Relaxed crystal structures

AgFeOF2 (Pmma), relaxed in r2SCAN+U:
{"group": "Pmma", "cell": {"a": 5.56, "b": 3.917, "c": 5.537}, "sites": [["Fe", "2e", 0.25, 0, 0.2244], ["O", "2a", 0, 0, 0], ["F", "2c", 0, 0, 0.5], ["F", "2f", 0.25, 0.5, 0.2928], ["Ag", "2f", 0.25, 0.5, 0.7731]]}

AgFePdF6 (R3), relaxed in r2SCAN+U:
{"group": "R3", "cell": {"a": 5.679, "c": 13.704}, "sites": [["Fe", "3a", 0, 0, 0], ["Pd", "3a", 0, 0, 0.4988], ["Ag", "3a", 0, 0, 0.2486], ["F", "9b", 0.0819, 0.3112, 0.0795], ["F", "9b", 0.9269, 0.6898, 0.9188]]}

KFePtF6 (F-43m), relaxed in r2SCAN+U:
{"group": "F-43m", "cell": {"a": 8.242}, "sites": [["K", "4a", 0, 0, 0], ["Fe", "4c", 0.25, 0.25, 0.25], ["Pt", "4d", 0.75, 0.75, 0.75], ["F", "24g", 0.015, 0.25, 0.25]]}

CsFePdF6 (F-43m), relaxed in r2SCAN+U:
{"group": "F-43m", "cell": {"a": 8.331}, "sites": [["Cs", "4a", 0, 0, 0], ["Fe", "4c", 0.25, 0.25, 0.25], ["Pd", "4d", 0.75, 0.75, 0.75], ["F", "24g", 0.0152, 0.25, 0.25]]}

RbFePdF6 (F-43m), relaxed in HSE06:
{"group": "F-43m", "cell": {"a": 8.246}, "sites": [["Rb", "4a", 0, 0, 0], ["Fe", "4c", 0.25, 0.25, 0.25], ["Pd", "4d", 0.75, 0.75, 0.75], ["F", "24g", 0.0148, 0.25, 0.25]]}

RbFePdF6 (Pnma), relaxed in r2SCAN+U:
{"group": "Pnma", "cell": {"a": 7.219, "b": 7.504, "c": 10.348}, "sites": [["Fe", "4a", 0, 0, 0], ["Pd", "4c", 0.1972, 0.25, 0.2707], ["Rb", "4c", 1.0083, 0.25, 0.6211], ["F", "4c", 0.0627, 0.25, 0.9701], ["F", "4c", 0.9317, 0.25, 0.3569], ["F", "8d", 0.119, 0.0057, 0.1659], ["F", "8d", 0.7657, 0.0567, 0.0796]]}

RbFePdF6 (I-4), relaxed in r2SCAN+U:
{"group": "I-4", "cell": {"a": 5.437, "c": 10.542}, "sites": [["Fe", "2a", 0, 0, 0], ["Pd", "2b", 0, 0, 0.5], ["Rb", "2c", 0, 0.5, 0.25], ["F", "4e", 0, 0, 0.1763], ["F", "8g", 0.189, 0.3127, 0.002]]}

RbFePdF6 (P4/nmm), relaxed in r2SCAN+U:
{"group": "P4/nmm", "origin": 2, "cell": {"a": 5.813, "c": 8.265}, "sites": [["Rb", "2a", 0.75, 0.25, 0], ["Fe", "2c", 0.25, 0.25, 0.2626], ["Pd", "2c", 0.25, 0.25, 0.7431], ["F", "2c", 0.25, 0.25, 0.0135], ["F", "2c", 0.25, 0.25, 0.4879], ["F", "8j", 0.4854, 0.4854, 0.242]]}
